Relaxed structures: Ag(111) on Bi2O3(−101) (bismite structure)

The metal film is strained to fit the substrate, and the learned potential PET-MAD placed it. DFT then relaxed the substrate's upper half and the film's two nearest planes, with the rest of the film rigid.

The substrate's slab alone (32 Bi and 48 O atoms), relaxed in r2SCAN+rVV10:
80
Lattice="7.4915 0 0 0 16.1566 0 0 0 29.7661" pbc="T T F"
Bi 1.277 2.805 5.5
Bi 1.277 10.883 5.5
Bi 4.377 0.269 5.749
O 3.703 2.321 5.659
Bi 4.543 4.333 5.652
Bi 4.377 8.348 5.749
O 3.703 10.399 5.659
Bi 4.543 12.412 5.652
O 2.112 4.674 5.866
Bi 0.209 6.964 5.895
O 2.112 12.753 5.866
Bi 0.209 15.043 5.895
O 6.667 3.661 6.013
O 6.667 11.739 6.013
O 6.638 0.761 6.08
O 6.638 8.84 6.08
O 2.162 7.915 6.366
O 2.162 15.994 6.366
O 5.519 6.319 6.51
O 5.519 14.397 6.51
O 1.11 2.402 7.571
O 1.11 10.48 7.571
O 4.345 0.461 7.842
Bi 6.369 2.328 7.797
O 4.498 4.21 7.813
O 4.345 8.539 7.842
Bi 6.369 10.406 7.797
O 4.498 12.288 7.813
O 0.348 6.73 7.961
O 0.348 14.809 7.961
Bi 1.833 4.733 8.411
Bi 1.833 12.812 8.411
Bi 2.276 0.233 8.463
Bi 2.276 8.311 8.463
Bi 5.592 5.94 8.602
Bi 5.592 14.018 8.602
O 7.208 4.432 9.211
O 7.208 12.511 9.211
O 2.94 6.463 9.43
O 2.94 14.542 9.43
O 6.284 1.768 10.521
O 2.409 3.88 10.463
O 6.29 9.853 10.522
O 2.409 11.96 10.462
Bi 4.038 2.166 10.993
Bi 4.046 10.241 10.999
Bi 0.142 3.43 11.3
Bi 7.147 7.897 11.267
Bi 0.153 11.516 11.301
Bi 7.144 15.967 11.269
O 1.432 1.417 11.65
Bi 3.105 5.678 11.707
O 1.439 9.499 11.651
Bi 3.112 13.752 11.708
O 4.963 3.973 11.816
O 5.066 7.612 11.839
O 4.961 12.058 11.821
O 5.066 15.673 11.847
O 0.812 5.809 12.019
O 0.809 13.89 12.019
O 3.905 1.801 13.05
O 3.912 9.877 13.056
O 7.281 0.113 13.364
O 7.283 8.197 13.361
O 2.667 4.429 13.55
O 2.657 12.501 13.547
Bi 1.715 1.208 13.72
O 7.248 3.576 13.666
O 2.712 7.393 13.666
Bi 1.722 9.286 13.719
O 7.246 11.666 13.668
O 2.706 15.47 13.672
Bi 4.948 7.842 13.929
Bi 4.944 15.924 13.934
Bi 4.967 3.809 13.988
Bi 4.987 11.886 13.995
Bi 0.796 5.439 14.088
O 5.586 5.818 14.109
Bi 0.814 13.527 14.091
O 5.568 13.902 14.148

The substrate's slab alone (32 Bi and 48 O atoms), relaxed in r2SCAN+rVV10:
80
Lattice="7.4915 0 0 0 16.1566 0 0 0 29.7661" pbc="T T F"
Bi 1.277 2.805 5.5
Bi 1.277 10.883 5.5
Bi 4.377 0.269 5.749
O 3.703 2.321 5.659
Bi 4.543 4.333 5.652
Bi 4.377 8.348 5.749
O 3.703 10.399 5.659
Bi 4.543 12.412 5.652
O 2.112 4.674 5.866
Bi 0.209 6.964 5.895
O 2.112 12.753 5.866
Bi 0.209 15.043 5.895
O 6.667 3.661 6.013
O 6.667 11.739 6.013
O 6.638 0.761 6.08
O 6.638 8.84 6.08
O 2.162 7.915 6.366
O 2.162 15.994 6.366
O 5.519 6.319 6.51
O 5.519 14.397 6.51
O 1.11 2.402 7.571
O 1.11 10.48 7.571
O 4.345 0.461 7.842
Bi 6.369 2.328 7.797
O 4.498 4.21 7.813
O 4.345 8.539 7.842
Bi 6.369 10.406 7.797
O 4.498 12.288 7.813
O 0.348 6.73 7.961
O 0.348 14.809 7.961
Bi 1.833 4.733 8.411
Bi 1.833 12.812 8.411
Bi 2.276 0.233 8.463
Bi 2.276 8.311 8.463
Bi 5.592 5.94 8.602
Bi 5.592 14.018 8.602
O 7.208 4.432 9.211
O 7.208 12.511 9.211
O 2.94 6.463 9.43
O 2.94 14.542 9.43
O 6.336 1.756 10.455
O 2.433 3.868 10.466
O 6.338 9.834 10.454
O 2.433 11.946 10.466
Bi 4.056 2.131 11
Bi 4.055 10.21 11
Bi 7.166 7.902 11.239
Bi 7.166 15.98 11.239
Bi 0.159 3.423 11.283
Bi 0.158 11.502 11.283
O 1.458 1.398 11.634
O 1.459 9.476 11.635
Bi 3.127 5.669 11.691
Bi 3.127 13.747 11.692
O 5.017 3.922 11.803
O 5.068 7.686 11.806
O 5.016 12 11.804
O 5.068 15.764 11.806
O 0.862 5.79 11.998
O 0.862 13.868 11.998
O 3.909 1.813 13.068
O 3.909 9.892 13.069
O 7.288 0.111 13.339
O 7.288 8.189 13.339
O 2.712 4.434 13.554
O 2.737 7.379 13.616
O 2.712 12.513 13.554
O 2.737 15.457 13.616
Bi 1.73 1.188 13.706
O 7.301 3.561 13.662
Bi 1.73 9.266 13.707
O 7.301 11.639 13.663
Bi 4.965 7.833 13.903
Bi 4.966 15.912 13.903
Bi 4.987 3.809 13.972
O 5.625 5.816 13.997
Bi 4.987 11.887 13.972
O 5.625 13.894 13.997
Bi 0.826 5.421 14.069
Bi 0.825 13.499 14.069

The strained film alone (68 Ag atoms), relaxed in r2SCAN+rVV10:
68
Lattice="7.4915 0 0 0 16.1566 0 0 0 29.7661" pbc="T T F"
Ag 1.891 0.052 16.301
Ag 4.536 1.002 16.301
Ag 7.18 1.953 16.301
Ag 2.332 2.903 16.301
Ag 4.976 3.853 16.301
Ag 0.129 4.804 16.301
Ag 2.773 5.754 16.301
Ag 5.417 6.705 16.301
Ag 0.57 7.655 16.301
Ag 3.214 8.605 16.301
Ag 5.858 9.556 16.301
Ag 1.01 10.506 16.301
Ag 3.654 11.456 16.301
Ag 6.298 12.407 16.301
Ag 1.451 13.357 16.301
Ag 4.095 14.308 16.301
Ag 6.739 15.258 16.301
Ag 6.162 0.637 18.656
Ag 1.315 1.587 18.656
Ag 3.959 2.538 18.656
Ag 6.603 3.488 18.656
Ag 1.756 4.438 18.656
Ag 4.4 5.389 18.656
Ag 7.044 6.339 18.656
Ag 2.196 7.29 18.656
Ag 4.84 8.24 18.656
Ag 7.484 9.19 18.656
Ag 2.637 10.141 18.656
Ag 5.281 11.091 18.656
Ag 0.434 12.041 18.656
Ag 3.078 12.992 18.656
Ag 5.722 13.942 18.656
Ag 0.874 14.893 18.656
Ag 3.518 15.843 18.656
Ag 0.307 0.267 20.989
Ag 2.951 1.217 20.989
Ag 5.595 2.168 20.989
Ag 0.748 3.118 20.989
Ag 3.392 4.069 20.989
Ag 6.036 5.019 20.989
Ag 1.188 5.969 20.989
Ag 3.832 6.92 20.989
Ag 6.476 7.87 20.989
Ag 1.629 8.82 20.989
Ag 4.273 9.771 20.989
Ag 6.917 10.721 20.989
Ag 2.07 11.672 20.989
Ag 4.714 12.622 20.989
Ag 7.358 13.572 20.989
Ag 2.51 14.523 20.989
Ag 5.154 15.473 20.989
Ag 4.567 0.901 23.342
Ag 7.211 1.851 23.342
Ag 2.364 2.801 23.342
Ag 5.007 3.752 23.342
Ag 0.16 4.702 23.342
Ag 2.804 5.652 23.342
Ag 5.448 6.603 23.342
Ag 0.601 7.553 23.342
Ag 3.245 8.504 23.342
Ag 5.889 9.454 23.342
Ag 1.041 10.404 23.342
Ag 3.685 11.355 23.342
Ag 6.33 12.305 23.342
Ag 1.482 13.256 23.342
Ag 4.126 14.206 23.342
Ag 6.77 15.156 23.342
Ag 1.923 16.107 23.342
